Relaxed structures: amorphous As29Ge11Se35Te25

A learned potential made each cell by melting and quenching, and DFT then relaxed it at 0 K.

A cell of the glass, with its volume free (As28Ge11Se34Te24), relaxed in r2SCAN+rVV10:
97
Lattice="14.4335 0 0 0 14.4335 0 0 0 14.4335" pbc="T T T"
Se 1.259 4.126 0.169
Ge 3.127 10.481 0.156
Se 11.059 13.051 0.696
Se 12.609 3.075 1.002
Se 4.483 8.659 1.148
Ge 4.454 2.978 1.342
As 4.567 12.528 1.31
As 2.432 1.503 1.46
Te 9.087 8.695 1.528
As 2.052 5.848 1.632
Se 6.653 2.196 1.944
Te 0.163 11.154 1.885
Se 4.374 5.266 2.003
As 6.984 12.653 2.043
Te 9.358 4.767 2.076
Te 12.957 7.356 2.08
As 12.171 9.921 2.075
Te 12.144 13.964 2.881
As 11.559 3.709 3.046
Te 3.374 14.093 3.086
As 0.751 4.87 3.548
As 9.507 7.001 3.506
As 10.443 1.532 3.627
Te 1.1 2.257 3.61
Te 7.121 10.778 3.873
Te 9.802 12.366 3.864
Se 7.164 6.97 4.097
Se 3.19 10.554 4.105
Ge 6.706 2.381 4.328
As 13.981 8.356 4.325
Se 12.151 9.927 4.492
Se 7.047 0.125 5.023
Se 2.423 5.774 5.012
Se 4.693 3.318 5.102
As 4.939 11.851 5.067
Te 8.772 3.703 5.292
Se 12.028 1.262 5.429
As 3.818 8.73 5.693
Se 13.213 6.824 6.036
As 7.345 7.842 6.402
As 10.333 12.354 6.605
Ge 1.039 6.662 6.738
As 10.371 0.439 6.982
As 5.332 10.278 7.007
Ge 4.53 2.067 7.109
Se 1.856 8.909 7.087
As 5.885 14.379 7.1
Se 5.435 6.485 7.159
Se 9.348 6.835 7.158
Se 2.18 1.694 7.4
Se 8.298 11.924 7.573
Te 13.998 13.32 7.858
Te 7.97 3.35 7.982
Te 13.473 2.385 8.392
As 7.785 0.709 8.465
Se 3.781 11.444 8.483
Se 1.268 5.385 8.713
Te 11.72 4.53 8.808
As 11.973 0.276 8.883
Ge 9.714 8.579 8.994
Se 4.774 3.241 9.234
Te 13.153 8.621 9.281
Te 7.072 9.014 9.594
Ge 2.712 2.106 9.708
Ge 13.635 6.102 9.725
Te 6.072 6.464 9.7
Te 3.234 9.386 9.858
Te 0.138 11.879 10.134
As 6.276 0.704 10.472
As 10.031 1.529 10.726
Se 3.014 0.004 10.788
Se 9.908 6.796 10.786
Se 1.22 3.347 11.167
Se 7.156 12.945 11.179
As 0.704 14.127 11.413
Te 7.797 2.396 11.809
Ge 13.352 8.536 11.911
Se 10.398 13.889 11.989
Te 11.33 3.355 12.084
Se 13.763 6.195 12.136
Te 4.754 10.126 12.211
As 8.692 8.056 12.389
Se 2.828 6.859 12.458
Ge 2.699 4.475 12.725
Se 0.821 9.784 12.715
Te 6.884 6.198 12.998
Te 4.786 3.017 13.139
Se 11.543 9.46 13.202
Ge 4.841 7.776 13.409
As 7.363 13.695 13.433
As 12.034 0.204 13.584
Se 1.322 13.222 13.587
As 13.992 11.587 13.82
Se 4.908 14.044 13.944
As 10.434 7.453 14.062
As 10.695 2.128 14.326
Se 7.537 11.481 14.425

A cell of the glass, with its volume free (As30Ge11Se36Te26), relaxed in r2SCAN+rVV10:
103
Lattice="14.7455 0 0 0 14.7455 0 0 0 14.7455" pbc="T T T"
Ge 2.895 1.729 0.362
As 5.859 9.431 0.581
As 9.808 8.751 0.834
Ge 10.034 4.219 0.938
Ge 11.665 10.509 0.854
Se 11.455 12.866 1.058
As 3.409 13.044 1.155
Se 3.027 3.835 1.451
As 0.647 4.248 1.46
Se 1.775 0.049 1.558
Se 7.93 13.61 1.693
As 1.626 11.449 1.791
Se 13.643 9.648 1.995
Se 3.122 9.58 2.129
Te 11.414 6.007 2.27
As 6.612 4.019 2.52
Se 8.802 3.017 2.63
As 7.334 6.422 2.589
Te 0.968 6.58 2.621
As 5.895 13.49 3.184
Se 14.604 2.93 3.302
As 6.174 10.969 3.253
Ge 11.937 13.322 3.354
Se 10.903 0.711 3.619
Ge 9.029 13.959 3.721
Se 5.524 7.43 3.844
Te 9.941 8.973 4.239
As 4.002 10.397 4.296
As 13.358 10.444 4.277
Te 14.314 12.936 4.25
Te 3.873 2.029 4.396
Te 9.221 6.288 4.437
Te 2.999 12.784 4.416
Se 2.26 5.704 4.647
Se 10.311 12.108 4.646
As 5.722 3.9 4.879
Ge 0.353 4.379 5.145
Se 0.567 9.273 5.129
Se 7.185 14.36 5.111
As 13.226 5.973 5.429
Te 7.539 10.464 5.496
Se 11.691 4.233 5.973
As 6.571 7.849 6.001
As 7.035 2.551 6.519
Te 3.938 0.688 6.835
Se 4.448 8.178 7.027
Te 5.665 11.924 7.048
Se 0.548 2.978 7.057
Se 12.174 0.572 7.311
Se 4.07 4.7 7.321
Ge 14.482 8.871 7.344
Ge 12.938 2.806 7.422
Se 12.746 10.51 7.543
Se 13.861 6.604 7.702
Te 8.394 4.375 7.798
As 2.708 10.886 7.9
As 5.11 2.682 8.132
Te 9.449 11.287 8.384
Te 10.566 7.237 8.485
As 0.479 13.388 8.508
As 4.906 9.953 8.626
Se 1.406 9.118 8.999
Te 7.904 7.568 9.247
As 3.056 5.573 9.333
As 11.29 9.654 9.309
Se 2.592 12.703 9.466
As 12.519 0.652 9.745
Se 12.501 3.179 9.731
As 0.27 0.669 9.939
Se 8.76 1.125 9.851
Ge 7.618 3.32 10.217
Te 13.559 12.252 10.213
Se 6.227 12.592 10.204
Se 2.328 3.46 10.255
Ge 8.287 11.456 10.707
Se 4.959 5.816 10.791
Se 4.594 0.774 10.98
Te 0.051 7.121 11.32
Te 8.088 8.998 11.646
Te 9.873 4.509 11.657
Ge 8.168 0.021 11.858
As 4.113 7.878 11.94
Te 14.646 14.021 12.142
Se 9.527 12.824 12.19
As 5.872 13.907 12.247
As 5.342 2.587 12.373
As 3.109 3.876 12.483
Te 13.678 5.002 12.599
As 10.748 2.136 12.654
Se 2.043 7.27 13.003
Te 12.267 10.262 13.097
Se 1.617 2.077 13.169
As 10.926 8.033 13.341
Te 5.025 10.836 13.263
As 2.928 12.462 13.479
Se 8.87 1.274 13.789
Te 8.392 5.261 13.896
Se 1.108 11.086 14.133
Te 5.198 7.082 14.175
Se 8.16 10.209 14.577
Te 5.43 1.376 14.732
Se 11.786 2.926 14.666
Te 12.944 6.758 14.665

A cell of the glass, with its volume free (As28Ge11Se34Te24), relaxed in r2SCAN+rVV10:
97
Lattice="14.409 0 0 0 14.409 0 0 0 14.409" pbc="T T T"
Se 9.492 8.964 0.101
Ge 1.673 13.759 0.313
Te 2.438 2.891 0.377
As 1.941 6.573 0.382
Se 4.222 7.377 0.531
Se 13.895 0.229 0.637
As 4.973 3.502 0.664
Te 2.3 11.314 0.872
Se 7.741 2.377 1.176
Se 4.854 14.36 1.296
Te 13.052 8.088 1.455
Se 6.394 10.904 1.48
As 2.656 0.825 2.049
Te 14.154 4.184 2.037
Ge 4.996 5.642 1.968
Se 7.296 6.262 2.228
Se 1.053 7.961 2.21
Te 8.498 12.697 2.218
As 5.774 1.989 2.481
Te 10.726 0.162 2.667
Te 12.008 5.82 2.702
As 4.172 12.17 2.663
As 9.501 2.833 2.804
Se 11.953 12.039 3.644
Se 4.406 9.433 3.693
As 6.715 10.095 3.698
Se 1.947 12.831 3.902
Se 0.375 1.499 4.137
As 3.757 5.974 4.109
Se 3.204 3.672 4.346
Ge 7.475 5.462 4.431
As 0.748 3.861 4.561
Se 8.061 3.126 4.738
Te 6.279 12.546 4.932
Te 12.092 3.316 5.099
Te 9.472 7.046 5.097
As 12.921 13.214 5.393
Se 5.564 6.052 5.715
Se 13.799 6.974 5.687
As 1.597 14.374 5.715
Se 1.705 9.859 5.827
Se 3.876 0.76 5.868
As 4.03 9.414 6.074
Se 10.905 14.246 6.332
As 11.61 9.835 6.386
Te 10.425 4.979 6.668
As 4.494 11.811 6.674
Se 13.244 11.45 7.038
Ge 1.001 7.993 7.131
As 7.603 9.376 7.145
Te 9.481 11.216 7.196
Ge 11.51 1.947 7.459
Ge 12.423 6.487 7.549
Te 2.816 6.344 7.836
As 3.58 1.817 8.016
Se 5.679 3.019 8.02
Se 13.788 1.354 8.138
As 0.42 3.505 8.502
As 11.93 8.659 8.632
Te 6.076 10.975 8.622
As 8.792 8.123 8.93
Te 8.602 0.212 8.968
Se 14.312 8.871 9.109
Te 7.273 5.957 9.161
Se 13.164 5.071 9.299
Se 1.402 12.689 9.392
Se 4.414 0.121 9.557
Ge 6.428 1.407 9.626
Te 3.84 8.976 9.724
As 13.703 11.997 10.425
As 11.046 2.751 10.745
Te 1.986 6.931 10.787
As 8.024 9.421 10.929
Te 1.086 3.014 11.131
Se 9.962 10.855 11.101
As 5.9 6.838 11.237
Se 12.688 14.084 11.295
As 9.439 0.963 11.411
Te 4.008 5.022 11.436
Se 10.828 6.617 11.406
Ge 2.345 12.272 11.55
As 9.45 4.572 11.637
Te 4.346 10.667 11.906
Te 7.099 2.203 11.988
Se 0.429 11.195 12.414
Ge 9.042 7.785 12.497
Se 2.668 14.366 12.638
Te 13.88 4.594 12.659
As 12.002 2.75 13.035
Se 1.359 8.149 13.092
Te 7.319 5.996 13.298
Ge 9.954 11.078 13.5
Ge 12.343 13.58 13.609
Se 10.228 4.156 13.92
As 8.528 13.048 14.045
Se 12.18 11.307 14.216
As 10.283 0.37 14.295

A cell of the glass, with its volume free (As30Ge11Se36Te26), relaxed in r2SCAN+rVV10:
103
Lattice="14.8789 0 0 0 14.8789 0 0 0 14.8789" pbc="T T T"
As 12.998 0.744 0.208
Se 4.531 9.615 0.409
Te 14.827 2.533 0.655
As 4.771 0.556 0.802
Se 5.375 13.118 1.058
Se 6.877 7.179 1.379
As 4.465 7.415 1.426
Se 14.125 5.672 1.533
Se 6.768 1.694 1.575
Te 11.028 3.04 1.992
Se 10.489 6.893 1.986
As 12.789 7.598 2.037
Se 9.956 13.998 2.058
Se 13.743 14.373 2.138
Te 11.711 10.927 2.371
As 13.487 3.652 2.706
Te 3.022 1.024 2.834
Te 1.103 10.138 2.798
Te 1.93 12.883 3.2
Te 7.378 11.011 3.344
As 11.879 13.359 3.321
As 5.9 13.168 3.391
As 8.942 0.417 3.84
Ge 13.594 10.107 3.95
Te 5.103 4.157 3.953
As 10.809 1.994 4.377
Se 13.087 7.826 4.448
As 3.998 11.98 4.544
Te 1.392 3.781 4.861
As 3.618 2.329 5.097
Se 9.066 8.166 5.187
Se 9.186 3.495 5.317
Se 5.05 7.904 5.439
As 10.266 10.164 5.719
Ge 8.291 11.636 5.711
Se 13.854 11.303 5.966
Ge 5.187 5.62 6.097
Te 9.411 13.984 6.103
As 4.05 13.916 6.16
Te 13.711 0.513 6.433
Ge 7.162 7.984 6.602
Ge 14.681 2.905 6.724
Se 12.891 4.513 6.746
As 6.16 11.064 6.864
Se 7.279 5.717 7.245
As 13.151 9.415 7.326
Se 2 13.652 7.366
As 9.425 2.399 7.479
Se 3.678 4.65 7.657
As 5.996 13.353 7.744
Te 6.789 2.417 7.799
Se 3.053 10.058 8.033
Se 10.922 10.09 8.023
Se 0.723 6.961 8.132
Se 7.097 9.483 8.442
As 12.598 0.946 8.802
Se 0.857 3.034 8.869
Se 9.961 4.354 8.895
As 12.351 4.227 9.098
Ge 1.229 9.028 9.143
Ge 2.783 12.183 9.085
Se 8.731 12.201 9.337
Se 14.107 10.305 9.362
Te 4.278 6.292 9.523
Te 3.736 0.559 9.717
Se 12.45 13.605 9.675
As 14.868 0.98 9.835
As 4.91 13.094 9.921
Se 12.266 6.484 10.122
As 1.775 6.142 10.199
Se 9.012 0.79 10.28
Te 6.681 3.518 10.324
Ge 10.162 13.619 10.423
Te 1.104 12.06 11.12
Te 8.882 7.353 11.241
Se 1.877 8.312 11.326
Ge 5.115 1.799 11.512
As 10.454 9.432 11.465
Te 10.173 2.575 11.758
Se 14.375 1.976 11.969
As 13.531 5.841 12.066
Te 6.436 8.349 12.071
As 8.701 11.085 12.19
As 13.859 8.286 12.589
Se 10.391 12.749 12.659
Te 3.257 3.083 12.807
Se 6.294 0.284 12.958
Te 3.041 12.52 13.028
As 14.336 14.657 13.096
Se 6.997 4.208 13.485
Te 11.717 4.83 13.701
Te 11.569 8.956 13.898
Se 9.775 1.426 14.011
Te 13.685 11.551 14.01
Ge 7.488 1.967 14.185
Se 3.857 6.29 14.21
As 10.098 6.745 14.481
Se 0.336 8.027 14.539
Te 1.667 14.511 14.464
As 4.797 4.155 14.643
Ge 6.735 8.913 14.609
As 0.902 10.426 14.824
Te 8.536 10.727 14.854

A cell of the glass, with its volume free (As28Ge11Se34Te24), relaxed in r2SCAN+rVV10:
97
Lattice="14.5323 0 0 0 14.5323 0 0 0 14.5323" pbc="T T T"
As 4.109 2.952 0.123
As 4.638 13.438 0.413
As 10.77 5.577 0.572
Se 12.17 13.46 0.709
Se 0.653 1.358 0.761
Se 9.533 10.449 1.117
As 8.865 1.485 1.476
Te 6.55 8.532 1.518
Se 1.451 12.232 1.47
Te 12.585 3.987 1.597
Te 4.76 6.422 1.58
Se 13.139 9.654 1.557
Te 7.723 3.858 1.731
Te 4.809 1.074 1.896
As 4.612 10.227 2.015
Se 5.886 12.274 2.131
As 10.039 7.195 2.371
Te 14.3 5.894 2.543
As 1.464 14.417 2.526
Ge 0.109 10.887 2.922
Te 2.553 4.075 3.094
As 10.566 10.737 3.277
As 11.912 8.616 3.398
Te 10.356 1.892 3.721
As 13.71 14.428 3.664
Se 1.344 9.035 3.753
As 3.417 6.491 3.868
As 8.575 3.927 4.246
Se 4.834 9.492 4.312
Te 8.283 10.042 4.346
Se 10.004 5.883 4.419
As 4.784 3.376 4.491
Se 13.736 12.232 4.66
As 9.113 14.346 5.084
Se 6.978 0.957 5.172
Te 13.199 5.6 5.307
As 2.771 10.244 5.311
Se 5.007 5.585 5.447
Se 14.387 1.067 5.667
Se 3.507 0.305 5.802
As 3.278 2.671 6.32
Se 1.053 5.65 6.277
As 9.149 11.2 6.541
Se 13.974 9.344 6.648
As 1.397 14.017 6.643
Se 5.491 12.093 6.657
Se 3.233 8.644 7.061
Te 10.507 0.293 7.25
Te 10.128 8.825 7.179
Ge 1.024 7.738 7.414
Ge 6.491 1.077 7.516
Se 9.005 3.906 7.661
Se 11.98 6.194 7.739
As 7.133 10.736 7.874
Te 5.026 3.071 8.262
Ge 8.644 1.672 8.462
As 5.387 13.631 8.508
Se 12.83 2.613 8.702
Ge 11.115 4.268 8.716
Se 13.302 12.531 8.676
Se 1.468 0.569 8.816
Ge 13.414 10.126 8.833
Te 2.566 11.142 9.446
As 11.043 9.721 9.466
Te 7.683 12.743 9.527
Ge 0.748 13.082 9.827
Te 0.953 7.188 9.951
Se 11.31 7.519 10.4
Te 6.631 6.757 10.51
As 0.585 9.638 10.577
As 7.986 8.984 10.796
Te 8.33 1.706 11.071
Ge 12.556 2.791 11.105
Se 10.556 4.182 11.063
Se 12.32 0.409 11.421
As 4.204 8.668 11.633
Te 1.569 2.486 11.66
As 5.906 0.631 11.775
Te 6.067 10.474 11.888
As 3.102 12.13 11.97
Se 0.805 13.066 12.199
Te 3.58 5.181 12.29
Te 14.224 4.338 12.434
Ge 11.157 8.378 12.595
Te 12.69 10.478 12.664
Se 9.616 12.965 12.725
Se 5.817 2.785 12.895
As 5.469 6.958 12.865
Se 8.856 8.834 13.08
Se 2.815 10.073 13.169
Ge 11.141 0.107 13.426
Te 1.615 6.753 13.384
Se 6.651 13.766 13.609
As 2.537 1.24 13.77
Se 12.417 6.978 14.059
Se 10.291 2.199 14.201
Ge 10.976 11.68 14.21

A cell of the glass, with its volume free (As30Ge11Se36Te26), relaxed in r2SCAN+rVV10:
103
Lattice="14.7592 0 0 0 14.7592 0 0 0 14.7592" pbc="T T T"
As 7.706 1.027 0.026
Te 13.084 9.589 0.206
Se 4.313 1.738 0.689
Te 7.731 3.615 0.708
Te 9.856 11.685 0.845
As 14.273 7.179 0.894
Te 5.547 11.286 0.922
Te 1.037 14.146 0.859
Ge 2.769 8.443 1.018
As 10.791 5.432 1.106
Te 5.008 7.169 1.412
As 3.073 10.823 1.704
As 3.421 14.546 1.812
As 11.28 8.881 2.029
Se 12.743 13.694 2.241
As 5.779 3.721 2.512
As 12.422 6.665 2.492
Se 0.977 7.981 2.59
Se 9.083 14.629 2.844
As 10.665 12.808 3.122
Te 12.434 2.673 3.173
Se 2.412 0.944 3.725
Se 6.334 1.661 3.668
Se 7.013 5.382 3.769
Se 12.474 10.03 3.806
Te 5.021 8.766 4.012
As 13.303 0.321 4.151
Se 3.142 5.152 4.268
Se 0.733 12.077 4.38
Te 10.309 3.366 4.747
Se 4.521 12.621 4.737
Te 8.733 8.756 4.77
Ge 9.671 0.867 4.917
Ge 5.119 6.361 4.938
Ge 2.41 13.683 4.97
As 11.361 8.42 5.205
Te 8.188 11.449 5.177
As 1.716 10.172 5.483
Se 14.294 6.765 5.74
Se 11.607 14.447 5.727
As 6.876 2.603 5.806
Ge 1.603 5.552 6.046
As 3.931 10.985 6.344
Se 7.946 0.511 6.499
Te 1.095 3.054 6.523
Se 4.747 2.144 6.82
Se 11.909 9.727 7.103
Se 2.174 14.29 7.26
Te 6.045 5.902 7.39
Se 10.523 6.122 7.468
Te 9.232 12.208 7.575
Ge 0.209 7.902 7.729
Se 0.677 10.236 7.688
Se 12.378 2.885 7.846
Se 2.366 6.853 7.886
As 4.297 4.077 8.169
Se 6.421 9.829 8.194
As 3.272 12.426 8.308
Te 5.625 13.611 8.466
As 14.507 3.707 8.619
Ge 11.463 7.967 8.612
Se 9.178 3.038 8.868
As 13.947 14.317 8.879
As 7.808 8.031 9.08
As 11.11 4.421 9.165
As 7.229 11.749 9.364
Se 13.565 7.488 9.67
Ge 0.259 1.638 9.839
Se 11.834 14.625 9.935
Te 2.797 1.188 10.216
Se 5.475 3.514 10.246
Se 9.851 8.9 10.157
Te 7.7 4.686 10.285
As 11.436 12.299 10.304
Se 0.281 12.767 10.49
Te 4.3 8.224 10.667
Se 1.784 5.201 11.084
As 6.745 7.554 11.314
Te 4.28 11.651 11.657
As 13.355 11.825 11.853
Se 9.664 12.569 11.857
Se 14.024 2.073 11.967
As 10.058 1.723 12.147
Te 7.481 1.134 12.172
Ge 3.204 6.613 12.466
Ge 0.293 4.151 12.629
As 2.168 0.244 12.662
Se 9.964 4.079 12.797
Te 7.507 9.623 12.781
Se 13.27 5.686 12.898
Te 11.268 8.648 12.984
Te 4.542 13.968 13.168
As 3.104 2.451 13.497
As 5.028 9.904 13.535
Se 13.022 13.544 13.509
Se 1.731 8.152 13.615
Te 5.032 5.391 13.755
Ge 10.667 13.478 13.875
As 11.963 4.073 14.156
Te 9.435 7.282 14.53
Te 1.52 11.646 14.518
As 10.201 1.057 14.559
Se 1.31 3.579 14.694
